Relaxed point defects in ZnTa2O6 (Pbcn)

Each is one defect in a periodic cell, named by the atoms that it adds and removes. Nearby atoms may have rearranged, and its site needn't be the most stable one. Unless it was free, the lattice is the bulk crystal's, which may come from another functional.

One interstitial F atom (FO192Ta64Zn32, charge +1), relaxed in r2SCAN:
289
Lattice="-9.4142 0 10.118 9.4142 0 10.118 0 17.1189 0" pbc="T T T"
Zn 0.005 1.754 1.279
Ta 0.008 7.597 1.277
Ta 0.001 13.351 1.268
O -1.267 6.353 2.04
O -1.082 14.908 2.037
O -1.319 0.602 2.17
O -1.121 3.599 2.159
O -1.034 9.161 2.175
O -1.235 12.157 2.161
O 1.23 4.961 2.914
O 1.036 7.957 2.902
O 1.122 13.514 2.906
O 1.322 16.511 2.902
O 1.088 2.208 3.035
O 1.271 10.764 3.032
Ta -2.346 0.946 3.804
Ta 2.351 0.949 3.796
Ta 0 3.764 3.805
Zn -2.353 6.806 3.798
Zn 2.357 6.803 3.802
Ta -0.002 9.518 3.802
Ta -2.35 12.327 3.805
Ta 2.351 12.317 3.796
Zn 0.002 15.359 3.802
O -1.084 2.206 4.565
O 3.626 2.199 4.571
O -1.27 10.767 4.569
O 3.443 10.764 4.559
O -1.23 4.965 4.687
O 3.477 4.956 4.686
O -1.029 7.952 4.697
O 3.682 7.953 4.697
O -1.117 13.522 4.691
O 3.588 13.517 4.683
O -1.316 16.514 4.7
O 3.39 16.512 4.699
O -3.386 0.599 5.43
O 1.326 0.601 5.431
O -3.583 3.601 5.435
O 1.124 3.601 5.442
O -3.678 9.171 5.43
O 1.028 9.164 5.436
O -3.475 12.159 5.444
O 1.236 12.156 5.438
O -3.436 6.358 5.554
O 1.273 6.353 5.561
O -3.613 14.91 5.567
O 1.088 14.908 5.561
Zn -4.706 1.748 6.337
Zn 4.711 1.748 6.335
Zn 0.001 1.751 6.324
Ta -2.353 4.798 6.328
Ta 2.359 4.797 6.329
Ta -4.698 7.603 6.334
Ta -0.002 7.596 6.327
Ta 4.708 7.604 6.332
Zn -2.353 10.314 6.331
Zn 2.362 10.315 6.319
Ta 0.003 13.354 6.329
Ta 4.705 13.357 6.312
Ta -2.348 16.16 6.335
Ta 2.357 16.159 6.327
Ta -4.686 13.358 6.355
O -5.955 6.33 7.092
O -1.275 6.352 7.101
O 3.438 6.356 7.098
O -5.783 14.913 7.102
O -1.079 14.908 7.101
O 3.628 14.908 7.093
O -6.029 0.595 7.231
O -1.319 0.603 7.228
O 3.393 0.598 7.231
O -5.825 3.565 7.213
O -1.118 3.594 7.205
O 3.591 3.599 7.213
O -5.751 9.163 7.224
O -1.04 9.152 7.231
O 3.672 9.164 7.233
O -5.933 12.161 7.22
O -1.227 12.153 7.222
O 3.484 12.158 7.213
O -3.483 4.949 7.958
O 1.235 4.963 7.97
O 5.947 4.96 7.962
O -3.671 7.96 7.958
O 1.029 7.951 7.963
O 5.749 7.959 7.956
O -3.574 13.522 7.982
O 1.127 13.526 7.968
O 5.824 13.538 7.969
O -3.379 16.51 7.963
O 1.327 16.512 7.958
O 6.031 16.511 7.956
O -3.621 2.201 8.089
O 1.087 2.201 8.084
O 5.796 2.207 8.087
O -3.439 10.767 8.093
O 1.269 10.777 8.078
O 5.993 10.77 8.098
Ta 0.006 3.751 8.84
Ta 0.017 9.53 8.836
Ta 7.061 0.949 8.856
Ta -7.067 0.951 8.856
Ta -2.349 0.956 8.861
Ta 2.357 0.951 8.858
Ta -4.7 3.755 8.868
Ta 4.713 3.76 8.853
Zn -7.003 6.736 8.88
Zn -2.358 6.802 8.869
Zn 2.358 6.805 8.863
Zn 7.064 6.808 8.87
Ta -4.714 9.519 8.855
Ta 4.714 9.518 8.855
Ta -7.06 12.315 8.852
Ta -2.341 12.314 8.866
Ta 2.366 12.342 8.853
Ta 7.042 12.354 8.854
Zn -4.703 15.371 8.865
Zn 0.005 15.365 8.86
Zn 4.706 15.367 8.856
O -5.799 2.201 9.62
O -1.079 2.203 9.628
O 3.625 2.211 9.621
O 8.328 2.204 9.626
O -5.976 10.766 9.629
O -1.269 10.753 9.626
O 3.445 10.777 9.61
O -1.247 4.939 9.716
O -5.953 4.953 9.739
O 3.474 4.965 9.733
O 8.182 4.961 9.744
O 8.148 10.792 9.663
O -5.829 13.515 9.744
O 3.589 13.531 9.747
O 8.288 13.528 9.745
O -1.018 7.931 9.784
O -5.74 7.961 9.756
O 3.68 7.961 9.758
O 8.392 7.969 9.759
O -1.112 13.511 9.755
O -6.032 16.51 9.758
O -1.315 16.512 9.759
O 3.391 16.517 9.761
O 8.094 16.512 9.757
O -8.099 0.597 10.487
O -3.382 0.598 10.489
O 1.323 0.604 10.487
O 6.029 0.602 10.487
O -8.296 3.592 10.504
O -3.602 3.572 10.494
O 1.123 3.597 10.491
O 5.83 3.604 10.495
O -8.375 9.169 10.5
O -3.674 9.157 10.484
O 1.037 9.175 10.46
O 5.755 9.168 10.481
O -8.187 12.151 10.489
O -3.47 12.154 10.504
O 1.247 12.162 10.499
O 5.933 12.16 10.497
O -8.148 6.346 10.624
O -3.49 6.321 10.582
O 5.992 6.363 10.616
O -8.329 14.905 10.619
O -3.62 14.908 10.623
O 1.089 14.912 10.618
O 5.792 14.912 10.62
O 1.262 6.351 10.652
Zn 4.706 1.75 11.38
Zn -4.707 1.751 11.381
Zn 0.004 1.753 11.39
Ta -7.065 4.79 11.396
Ta -2.341 4.782 11.358
Ta 2.366 4.776 11.372
Ta 7.065 4.794 11.389
Ta -4.706 7.592 11.38
Ta 0.007 7.622 11.381
Ta 4.725 7.611 11.382
Zn -7.046 10.316 11.398
Zn -2.367 10.323 11.378
Zn 7.05 10.325 11.415
Zn 2.371 10.355 11.352
Ta -4.715 13.355 11.375
Ta 0.01 13.358 11.393
Ta 4.713 13.365 11.394
Ta -7.062 16.158 11.385
Ta -2.348 16.16 11.388
Ta 2.356 16.164 11.391
Ta 7.066 16.16 11.389
O -1.355 6.348 12.066
O 3.477 6.329 12.134
O -5.981 6.351 12.153
O -5.791 14.908 12.153
O -1.077 14.911 12.155
O 3.625 14.914 12.161
O -6.03 0.602 12.283
O -1.314 0.602 12.29
O 3.386 0.606 12.288
O -5.831 3.592 12.275
O -1.113 3.599 12.271
O 3.59 3.587 12.27
O -5.732 9.16 12.291
O -0.986 9.21 12.282
O 3.702 9.202 12.259
O -5.935 12.154 12.274
O -1.222 12.164 12.288
O 3.475 12.165 12.286
O 1.494 8.181 12.821
O -3.485 4.94 13.011
O 1.265 4.951 13.035
O 5.938 4.956 13.024
O -3.661 7.946 13.013
O 5.732 7.96 13.026
O -3.586 13.525 13.029
O 5.833 13.522 13.03
O 1.133 13.555 13.039
O -3.379 16.513 13.018
O 1.323 16.519 13.018
O 6.03 16.511 13.017
O -3.621 2.199 13.147
O 5.793 2.199 13.148
O 1.244 10.845 13.125
O 1.085 2.21 13.15
O -3.416 10.759 13.155
O 5.972 10.771 13.161
O 0.349 7.514 13.481
Ta -2.348 0.958 13.916
Ta 2.352 0.957 13.919
Ta -4.718 3.743 13.918
Ta 4.725 3.738 13.912
Ta 0.004 3.769 13.912
Zn -2.465 6.627 13.855
Ta -4.699 9.51 13.919
Ta 4.696 9.524 13.919
Ta 0.035 9.612 13.881
Ta -2.368 12.339 13.908
Ta 2.376 12.38 13.931
Zn -4.706 15.369 13.91
Zn 0.007 15.364 13.921
Zn 4.715 15.368 13.928
Zn 2.53 6.627 13.957
O -1.083 2.221 14.683
O 3.623 2.204 14.691
O -1.246 10.75 14.691
O 3.405 10.764 14.681
O 3.475 4.95 14.806
O -1.231 5.002 14.783
O 3.671 7.962 14.823
O -1.121 13.507 14.809
O 3.602 13.547 14.816
O -1.313 16.516 14.817
O 3.385 16.514 14.817
F -1.319 7.993 15.015
O -3.382 0.603 15.545
O 1.321 0.599 15.547
O -3.57 3.603 15.549
O 0.961 9.107 15.519
O 1.119 3.601 15.557
O -3.689 9.182 15.563
O 1.235 12.142 15.559
O -3.463 12.155 15.559
O -3.446 6.345 15.682
O 1.282 6.348 15.731
O -3.618 14.909 15.672
O 1.089 14.899 15.682
Zn -0.001 1.751 16.442
Ta -2.35 4.791 16.45
Zn 2.331 10.313 16.43
Ta -0.002 13.348 16.448
Ta -2.349 16.16 16.442
Ta 2.357 16.156 16.447
Ta 2.36 4.759 16.474
Zn -2.345 10.304 16.47
Ta 0.075 7.584 16.565
O -1.256 6.351 17.222
O -1.084 14.903 17.212
O -1.32 0.601 17.344
O -1.114 3.601 17.327
O -1.23 12.148 17.347
O -0.995 9.165 17.376
O 1.242 4.945 18.1
O 1.058 7.906 18.12
O 1.122 13.51 18.086
O 1.317 16.507 18.073
O 1.078 2.2 18.205
O 1.276 10.744 18.199
Ta -0.005 3.75 18.987
Ta -0.025 9.565 19.031
Zn 0 15.361 18.977

One interstitial Al atom (AlO96Ta32Zn16, charge +3), loosely relaxed in r2SCAN:
145
Lattice="0 0 -10.118 9.4142 0 -5.059 0 -17.1189 0" pbc="T T T"
Zn 9.371 -15.446 -13.978
Ta 9.394 -9.459 -14.031
Ta 7.061 -12.332 -13.881
Zn 7.062 -6.767 -13.875
O 8.33 -2.209 -13.125
O 8.08 -16.527 -12.985
O 8.265 -13.541 -12.982
O 8.276 -10.77 -12.952
O 8.416 -7.972 -13.01
O 8.179 -4.982 -13.013
O 5.72 -9.074 -12.3
O 5.83 -3.581 -12.261
O 5.992 -0.613 -12.284
O 5.922 -12.099 -12.237
O 5.773 -14.894 -12.136
O 5.968 -6.327 -12.138
Ta 2.38 -16.157 -11.36
Ta 6.962 -16.24 -11.389
Ta 9.411 -13.688 -11.366
Ta 4.697 -13.346 -11.355
Al 9.411 -10.785 -11.378
Zn 2.409 -10.371 -11.36
Ta 4.662 -7.54 -11.377
Ta 7.041 -4.772 -11.385
Ta 2.349 -4.739 -11.374
Zn 4.686 -1.787 -11.366
Zn 9.409 -1.726 -11.372
Zn 6.754 -10.295 -11.318
O 3.631 -14.892 -10.584
O 8.439 -9.384 -10.561
O 8.138 -6.399 -10.609
O 3.409 -6.321 -10.586
O 8.282 -14.97 -10.541
O 3.434 -12.16 -10.471
O 8.327 -12.103 -10.544
O 3.678 -9.146 -10.489
O 3.586 -3.575 -10.483
O 8.294 -3.62 -10.482
O 3.39 -0.6 -10.478
O 8.064 -0.616 -10.47
O 5.871 -13.479 -9.766
O 5.746 -7.95 -9.765
O 1.332 -16.53 -9.748
O 5.998 -16.532 -9.735
O 1.108 -13.507 -9.725
O 1.027 -7.939 -9.734
O 1.22 -4.967 -9.739
O 5.937 -4.969 -9.734
O 1.256 -10.754 -9.608
O 5.97 -10.764 -9.568
O 1.084 -2.219 -9.615
O 5.789 -2.218 -9.61
Ta 7.102 -12.316 -8.86
Zn 7.037 -6.753 -8.858
Ta 9.41 -3.765 -8.856
Ta 2.353 -0.98 -8.853
Zn 4.703 -15.377 -8.84
Ta 2.307 -12.318 -8.817
Ta 4.703 -9.458 -8.844
Zn 2.377 -6.743 -8.835
Ta 0.002 -3.768 -8.831
Ta 4.705 -3.764 -8.841
Ta 7.057 -0.979 -8.83
O 3.444 -10.764 -8.118
O 8.159 -10.753 -8.08
O 3.619 -2.22 -8.073
O 8.327 -2.218 -8.069
O 8.309 -13.504 -7.961
O 8.391 -7.941 -7.958
O 3.473 -4.973 -7.953
O 3.411 -16.534 -7.947
O 8.08 -16.529 -7.936
O 3.548 -13.48 -7.922
O 3.666 -7.948 -7.926
O 8.193 -4.965 -7.948
O 5.981 -12.162 -7.216
O 5.735 -9.142 -7.203
O 1.118 -3.621 -7.204
O 5.826 -3.574 -7.201
O 1.345 -0.616 -7.212
O 6.021 -0.597 -7.205
O 1.129 -14.969 -7.146
O 5.785 -14.893 -7.102
O 1.088 -12.105 -7.147
O 0.972 -9.381 -7.132
O 1.275 -6.4 -7.079
O 6.006 -6.323 -7.106
Zn 2.653 -10.298 -6.368
Ta 2.444 -16.238 -6.294
Ta 7.036 -16.157 -6.321
Ta 4.718 -13.352 -6.325
Zn 7.006 -10.364 -6.334
Ta -0.001 -7.573 -6.316
Ta 4.749 -7.538 -6.313
Ta 9.412 -7.513 -6.316
Ta 2.37 -4.772 -6.298
Ta 7.064 -4.74 -6.318
Zn 4.724 -1.777 -6.319
O 8.317 -14.89 -5.568
O 3.642 -14.894 -5.549
O 3.493 -12.102 -5.451
O 8.347 -9.167 -5.457
O 3.444 -6.329 -5.548
O 8.151 -6.335 -5.535
O 8.206 -12.124 -5.373
O 3.696 -9.076 -5.393
O 3.582 -3.581 -5.424
O 8.292 -3.579 -5.418
O 3.417 -0.611 -5.398
O 8.098 -0.594 -5.411
O 1.331 -16.522 -4.698
O 6.034 -16.506 -4.681
O 1.152 -13.538 -4.706
O 5.838 -13.483 -4.661
O 1.145 -10.766 -4.742
O 0.998 -7.974 -4.681
O 5.756 -7.918 -4.683
O 1.232 -4.982 -4.673
O 5.934 -4.959 -4.686
O 1.081 -2.207 -4.561
O 6.043 -10.72 -4.485
O 5.795 -2.213 -4.55
Zn 4.708 -15.373 -3.778
Ta 2.36 -12.334 -3.804
Ta 4.709 -9.473 -3.787
Zn 2.348 -6.769 -3.812
Ta 4.708 -3.763 -3.785
Ta 2.338 -0.971 -3.76
Ta 7.076 -0.971 -3.805
Zn 0.043 -15.448 -3.697
Ta 0.029 -9.464 -3.663
O 3.376 -10.722 -3.089
O 3.614 -2.213 -3.016
O 3.379 -16.507 -2.884
O 3.58 -13.487 -2.909
O 3.656 -7.919 -2.889
O 3.479 -4.957 -2.883
O 1.211 -12.121 -2.196
O 1.313 -0.59 -2.155
O 1.068 -9.17 -2.115
O 1.119 -3.577 -2.149
O 1.1 -14.889 -2
O 1.263 -6.335 -2.036
Ta 0.002 -13.342 -1.255
Zn 0 -1.754 -1.254

One interstitial Al atom (AlO96Ta32Zn16, charge +1), loosely relaxed in r2SCAN:
145
Lattice="0 0 -10.118 9.4142 0 -5.059 0 -17.1189 0" pbc="T T T"
Zn 9.377 -15.419 -13.976
Ta 9.396 -9.469 -14.031
Ta 7.075 -12.323 -13.874
Zn 7.064 -6.763 -13.876
Ta 9.412 -3.765 -13.888
O 8.328 -2.21 -13.127
O 8.08 -16.525 -12.991
O 8.262 -13.546 -12.983
O 8.407 -7.969 -13.011
O 8.173 -4.988 -13.023
O 8.28 -10.763 -12.949
O 5.723 -9.07 -12.297
O 5.832 -3.584 -12.262
O 6.002 -0.617 -12.281
O 5.772 -14.9 -12.153
O 5.933 -12.062 -12.211
O 5.964 -6.328 -12.134
Ta 6.976 -16.215 -11.386
Ta 2.376 -16.146 -11.361
Ta 4.699 -13.333 -11.378
Al 9.412 -10.775 -11.378
Zn 2.408 -10.394 -11.354
Ta 9.413 -7.581 -11.375
Ta 4.665 -7.55 -11.373
Ta 7.041 -4.777 -11.386
Ta 2.346 -4.748 -11.372
Zn 4.69 -1.777 -11.366
Zn 9.411 -1.726 -11.373
Zn 6.756 -10.311 -11.321
O 3.631 -14.9 -10.581
O 8.316 -12.077 -10.57
O 8.439 -9.368 -10.558
O 8.14 -6.4 -10.61
O 3.411 -6.324 -10.584
O 8.293 -14.994 -10.537
O 3.429 -12.16 -10.483
O 3.678 -9.147 -10.486
O 3.587 -3.581 -10.486
O 8.294 -3.624 -10.483
O 3.391 -0.605 -10.476
O 8.064 -0.627 -10.472
O 5.873 -13.497 -9.771
O 5.746 -7.949 -9.761
O 1.329 -16.533 -9.748
O 5.999 -16.536 -9.737
O 1.106 -13.524 -9.729
O 1.028 -7.935 -9.732
O 1.222 -4.962 -9.736
O 5.942 -4.97 -9.729
O 1.247 -10.762 -9.606
O 5.969 -10.764 -9.567
O 1.085 -2.219 -9.614
O 5.79 -2.222 -9.609
Ta 7.108 -12.345 -8.868
Zn 7.036 -6.749 -8.86
Ta 9.411 -3.765 -8.857
Ta 2.353 -0.973 -8.851
Zn 4.706 -15.354 -8.843
Ta 2.308 -12.345 -8.818
Ta 4.707 -9.479 -8.843
Zn 2.378 -6.748 -8.835
Ta 4.703 -3.765 -8.842
Ta 7.056 -0.973 -8.832
O 3.446 -10.764 -8.12
O 8.173 -10.763 -8.085
O 3.619 -2.223 -8.075
O 8.325 -2.219 -8.071
O 8.312 -13.526 -7.957
O 8.385 -7.936 -7.961
O 3.468 -4.973 -7.958
O 8.187 -4.963 -7.951
O 3.414 -16.536 -7.947
O 8.083 -16.535 -7.935
O 3.546 -13.497 -7.916
O 3.667 -7.948 -7.928
O 5.99 -12.159 -7.202
O 5.737 -9.145 -7.202
O 1.115 -3.624 -7.203
O 5.823 -3.58 -7.2
O 1.346 -0.626 -7.211
O 6.021 -0.603 -7.207
O 1.122 -14.993 -7.146
O 5.784 -14.9 -7.104
O 1.1 -12.08 -7.119
O 0.972 -9.365 -7.134
O 1.273 -6.401 -7.081
O 6.002 -6.325 -7.106
Zn 2.654 -10.316 -6.367
Ta 2.439 -16.215 -6.298
Ta 7.041 -16.145 -6.321
Ta 0 -13.661 -6.311
Ta 4.719 -13.333 -6.306
Zn 7.009 -10.393 -6.338
Ta 4.748 -7.549 -6.315
Ta 9.411 -7.527 -6.318
Ta 2.369 -4.778 -6.299
Ta 7.062 -4.748 -6.315
Zn 4.721 -1.774 -6.319
Zn 9.412 -1.755 -6.313
O 8.314 -14.902 -5.56
O 3.446 -6.33 -5.552
O 3.643 -14.9 -5.532
O 3.483 -12.063 -5.475
O 8.345 -9.165 -5.465
O 8.151 -6.336 -5.537
O 8.183 -12.112 -5.399
O 3.691 -9.071 -5.394
O 3.579 -3.585 -5.423
O 8.291 -3.582 -5.42
O 3.409 -0.618 -5.402
O 8.094 -0.601 -5.413
O 1.333 -16.526 -4.692
O 6.029 -16.51 -4.684
O 1.153 -13.545 -4.7
O 5.838 -13.471 -4.665
O 1.141 -10.758 -4.746
O 1.005 -7.97 -4.681
O 5.755 -7.91 -4.683
O 1.235 -4.988 -4.665
O 5.938 -4.96 -4.678
O 1.082 -2.21 -4.559
O 5.793 -2.209 -4.552
O 6.035 -10.708 -4.486
Zn 4.707 -15.363 -3.782
Ta 2.344 -12.325 -3.809
Ta 4.709 -9.477 -3.786
Zn 2.347 -6.766 -3.811
Ta 4.704 -3.761 -3.784
Ta 2.339 -0.964 -3.763
Ta 7.071 -0.962 -3.802
Zn 0.037 -15.426 -3.704
Ta 0.023 -9.471 -3.659
O 3.382 -10.71 -3.086
O 3.618 -2.21 -3.014
O 3.384 -16.512 -2.882
O 3.579 -13.475 -2.903
O 3.656 -7.912 -2.886
O 3.473 -4.961 -2.891
O 1.235 -12.11 -2.168
O 1.317 -0.601 -2.152
O 1.07 -9.165 -2.105
O 1.118 -3.581 -2.149
O 1.1 -14.903 -2.007
O 1.26 -6.336 -2.034
Ta 0.001 -13.322 -1.255

One interstitial Al atom (AlO96Ta32Zn16, charge +2, atomic moments summing to 0.8 μB), loosely relaxed in r2SCAN:
145
Lattice="0 0 -10.118 9.4142 0 -5.059 0 -17.1189 0" pbc="T T T"
Zn 9.372 -15.438 -13.981
Ta 9.393 -9.472 -14.029
Ta 7.068 -12.329 -13.882
Zn 7.063 -6.771 -13.874
O 8.33 -2.21 -13.125
O 8.081 -16.528 -12.986
O 8.263 -13.545 -12.983
O 8.412 -7.97 -13.01
O 8.178 -4.982 -13.014
O 8.277 -10.763 -12.948
O 5.721 -9.071 -12.299
O 5.83 -3.583 -12.26
O 5.997 -0.616 -12.282
O 5.924 -12.082 -12.229
O 5.771 -14.9 -12.145
O 5.966 -6.326 -12.136
Ta 6.965 -16.224 -11.388
Ta 2.377 -16.148 -11.363
Ta 9.411 -13.674 -11.369
Ta 4.696 -13.332 -11.364
Al 9.413 -10.778 -11.376
Zn 2.408 -10.382 -11.356
Ta 9.413 -7.581 -11.374
Ta 4.664 -7.547 -11.373
Ta 7.042 -4.776 -11.385
Ta 2.347 -4.743 -11.372
Zn 4.688 -1.781 -11.366
Zn 9.411 -1.72 -11.373
Zn 6.757 -10.304 -11.322
O 3.63 -14.897 -10.585
O 8.323 -12.09 -10.562
O 8.438 -9.373 -10.558
O 8.139 -6.399 -10.61
O 3.41 -6.32 -10.585
O 8.286 -14.982 -10.542
O 3.43 -12.158 -10.481
O 3.677 -9.144 -10.487
O 3.587 -3.577 -10.484
O 8.294 -3.623 -10.482
O 3.391 -0.603 -10.478
O 8.063 -0.621 -10.47
O 5.869 -13.491 -9.769
O 5.746 -7.948 -9.763
O 1.332 -16.534 -9.749
O 5.998 -16.534 -9.735
O 1.109 -13.518 -9.728
O 1.025 -7.938 -9.732
O 1.221 -4.965 -9.737
O 5.939 -4.969 -9.732
O 1.251 -10.756 -9.608
O 5.967 -10.764 -9.574
O 1.086 -2.22 -9.614
O 5.79 -2.22 -9.609
Ta 7.107 -12.336 -8.866
Zn 7.038 -6.754 -8.858
Ta 9.41 -3.761 -8.855
Ta 2.354 -0.973 -8.853
Zn 4.706 -15.362 -8.842
Ta 2.305 -12.338 -8.817
Ta 4.707 -9.477 -8.844
Zn 2.377 -6.749 -8.835
Ta 0.002 -3.763 -8.83
Ta 4.705 -3.761 -8.841
Ta 7.058 -0.973 -8.829
O 3.448 -10.765 -8.117
O 8.165 -10.757 -8.081
O 3.62 -2.221 -8.074
O 8.326 -2.219 -8.07
O 8.306 -13.516 -7.957
O 8.39 -7.938 -7.958
O 3.473 -4.972 -7.954
O 3.414 -16.535 -7.948
O 8.081 -16.532 -7.936
O 3.547 -13.492 -7.919
O 3.667 -7.948 -7.928
O 8.192 -4.964 -7.949
O 5.984 -12.158 -7.206
O 5.738 -9.142 -7.204
O 1.118 -3.624 -7.203
O 5.825 -3.577 -7.2
O 1.348 -0.621 -7.213
O 6.021 -0.601 -7.205
O 1.125 -14.982 -7.145
O 5.784 -14.898 -7.1
O 1.092 -12.091 -7.128
O 0.975 -9.372 -7.132
O 1.275 -6.4 -7.079
O 6.005 -6.322 -7.105
Zn 2.655 -10.307 -6.371
Ta 2.444 -16.222 -6.296
Ta 7.037 -16.147 -6.32
Ta 4.719 -13.334 -6.319
Zn 7.008 -10.38 -6.336
Ta 4.749 -7.547 -6.316
Ta 9.413 -7.52 -6.315
Ta 2.37 -4.776 -6.299
Ta 7.066 -4.744 -6.316
Zn 4.723 -1.775 -6.319
O 8.315 -14.903 -5.561
O 3.445 -6.328 -5.55
O 3.642 -14.899 -5.541
O 3.489 -12.082 -5.459
O 8.346 -9.165 -5.46
O 8.15 -6.335 -5.536
O 8.191 -12.116 -5.386
O 3.693 -9.074 -5.393
O 3.582 -3.583 -5.425
O 8.293 -3.581 -5.418
O 3.412 -0.614 -5.402
O 8.096 -0.599 -5.411
O 1.331 -16.525 -4.697
O 6.03 -16.51 -4.681
O 1.152 -13.542 -4.705
O 5.838 -13.48 -4.665
O 1.141 -10.761 -4.745
O 1.002 -7.972 -4.68
O 5.755 -7.914 -4.684
O 1.234 -4.981 -4.671
O 5.935 -4.957 -4.684
O 1.081 -2.209 -4.56
O 6.039 -10.711 -4.486
O 5.795 -2.212 -4.549
Zn 4.707 -15.361 -3.782
Ta 2.35 -12.329 -3.804
Ta 4.708 -9.479 -3.787
Zn 2.347 -6.772 -3.812
Ta 4.707 -3.759 -3.784
Ta 2.339 -0.964 -3.762
Ta 7.075 -0.964 -3.804
Zn 0.04 -15.438 -3.701
Ta 0.024 -9.474 -3.661
O 3.378 -10.713 -3.088
O 3.615 -2.213 -3.017
O 3.382 -16.51 -2.885
O 3.578 -13.483 -2.904
O 3.657 -7.914 -2.887
O 3.477 -4.956 -2.884
O 1.226 -12.114 -2.182
O 1.315 -0.597 -2.156
O 1.069 -9.165 -2.11
O 1.118 -3.579 -2.148
O 1.099 -14.902 -2.006
O 1.263 -6.334 -2.033
Ta 0 -13.331 -1.255
Zn 0 -1.753 -1.253

One interstitial P atom (O96PTa32Zn16, charge -1), loosely relaxed in r2SCAN:
145
Lattice="0 0 -10.118 9.4142 0 -5.059 0 -17.1189 0" pbc="T T T"
Ta 7.102 -12.319 -13.914
Zn 7.065 -6.795 -13.911
Zn 9.358 -15.366 -13.843
O 8.121 -10.707 -13.166
O 8.353 -13.46 -13.099
O 8.314 -2.236 -13.101
O 8.013 -16.604 -13.017
O 8.388 -7.924 -13.014
O 8.18 -4.966 -13.029
O 5.899 -12.191 -12.322
O 5.76 -9.13 -12.298
O 5.815 -3.614 -12.284
O 5.914 -0.712 -12.307
O 5.628 -14.979 -12.172
O 5.976 -6.337 -12.149
Ta 6.805 -16.316 -11.459
Ta 4.65 -13.301 -11.393
Zn 2.368 -10.329 -11.365
Zn 7.098 -10.244 -11.404
Ta 4.695 -7.599 -11.389
Ta 7.058 -4.803 -11.382
Zn 4.629 -1.895 -11.355
Ta 2.411 -16.2 -11.31
Ta 9.364 -13.3 -11.297
Zn 9.356 -1.692 -11.338
O 8.072 -14.867 -11.087
O 8.14 -11.898 -10.679
O 3.589 -14.906 -10.571
O 3.436 -6.332 -10.618
O 8.152 -6.317 -10.616
O 3.39 -12.122 -10.525
O 3.677 -9.13 -10.483
O 8.386 -9.078 -10.471
O 3.578 -3.605 -10.501
O 8.285 -3.58 -10.504
O 3.364 -0.647 -10.464
O 8.02 -0.561 -10.432
O 5.646 -13.4 -9.766
O 5.75 -7.934 -9.765
O 1.223 -4.958 -9.752
O 1.29 -16.543 -9.729
O 5.95 -16.525 -9.709
O 5.965 -10.739 -9.687
O 1.038 -7.93 -9.749
O 5.931 -4.959 -9.747
O 1.141 -13.521 -9.631
O 1.275 -10.738 -9.608
O 1.053 -2.204 -9.626
O 5.758 -2.229 -9.611
P 8.224 -14.413 -9.424
Ta 7.102 -12.328 -8.964
Ta 0.001 -9.505 -8.858
Ta 4.747 -9.519 -8.868
Zn 2.37 -6.805 -8.853
Zn 7.068 -6.809 -8.862
Ta 9.402 -3.75 -8.869
Zn 4.676 -15.29 -8.809
Ta 2.345 -12.3 -8.776
Ta 0.003 -3.773 -8.849
Ta 4.694 -3.788 -8.84
Ta 2.307 -0.971 -8.807
Ta 6.99 -0.974 -8.79
O 8.159 -10.729 -8.151
O 3.469 -10.739 -8.09
O 8.279 -2.255 -8.09
O 3.587 -2.24 -8.087
O 3.357 -16.52 -7.955
O 3.688 -7.941 -7.961
O 8.396 -7.922 -7.953
O 3.466 -4.984 -7.975
O 8.189 -4.972 -7.974
O 3.595 -13.517 -7.939
O 8.075 -16.726 -7.77
O 8.287 -13.282 -7.69
O 5.948 -12.114 -7.269
O 1.254 -12.067 -7.18
O 1.037 -9.129 -7.225
O 5.768 -9.146 -7.238
O 1.13 -3.598 -7.229
O 5.819 -3.612 -7.216
O 1.298 -0.609 -7.196
O 5.937 -0.606 -7.195
O 1.06 -14.899 -7.064
O 5.832 -14.899 -7.116
O 1.276 -6.328 -7.104
O 5.986 -6.341 -7.104
Zn 7.101 -10.363 -6.369
Zn 9.409 -1.749 -6.355
Ta 2.355 -16.097 -6.331
Ta 7.005 -16.139 -6.255
Ta 4.762 -13.262 -6.327
Zn 2.352 -10.311 -6.326
Ta 0.01 -7.586 -6.326
Ta 4.712 -7.602 -6.339
Ta 2.342 -4.797 -6.323
Ta 7.081 -4.806 -6.344
Zn 4.67 -1.803 -6.321
O 3.653 -14.896 -5.581
O 3.451 -6.332 -5.569
O 8.154 -6.336 -5.56
O 8.334 -14.937 -5.526
O 3.609 -12.052 -5.428
O 8.247 -12.077 -5.388
O 3.684 -9.134 -5.434
O 8.385 -9.144 -5.436
O 3.581 -3.596 -5.437
O 8.278 -3.598 -5.424
O 8.062 -0.672 -5.4
O 3.397 -0.618 -5.428
O 1.368 -13.357 -4.84
O 1.369 -16.561 -4.723
O 5.988 -16.553 -4.662
O 5.887 -13.527 -4.724
O 1.052 -7.905 -4.701
O 5.756 -7.93 -4.708
O 1.224 -4.953 -4.695
O 5.943 -4.999 -4.691
O 1.309 -10.689 -4.551
O 5.997 -10.739 -4.595
O 5.768 -2.261 -4.572
O 1.068 -2.199 -4.561
Zn 4.63 -15.325 -3.824
Ta 2.405 -12.261 -3.783
Ta 0.016 -9.486 -3.797
Ta 4.754 -9.506 -3.822
Zn 2.378 -6.796 -3.797
Ta 4.721 -3.817 -3.814
Ta 2.413 -0.997 -3.814
Ta 7.068 -1.03 -3.821
Zn 0.24 -15.827 -3.404
O 3.487 -10.712 -3.009
O 3.605 -2.261 -3.014
O 3.369 -16.547 -2.88
O 3.562 -13.544 -2.947
O 3.692 -7.931 -2.906
O 3.461 -4.982 -2.92
O 1.048 -9.143 -2.156
O 1.112 -3.585 -2.163
O 1.273 -0.567 -2.22
O 1.282 -12.14 -2.128
O 1.27 -6.337 -2.033
O 1.142 -14.903 -1.914
Ta 0.006 -7.604 -1.261
Ta 2.336 -4.799 -1.279
Ta 0.076 -13.319 -1.177
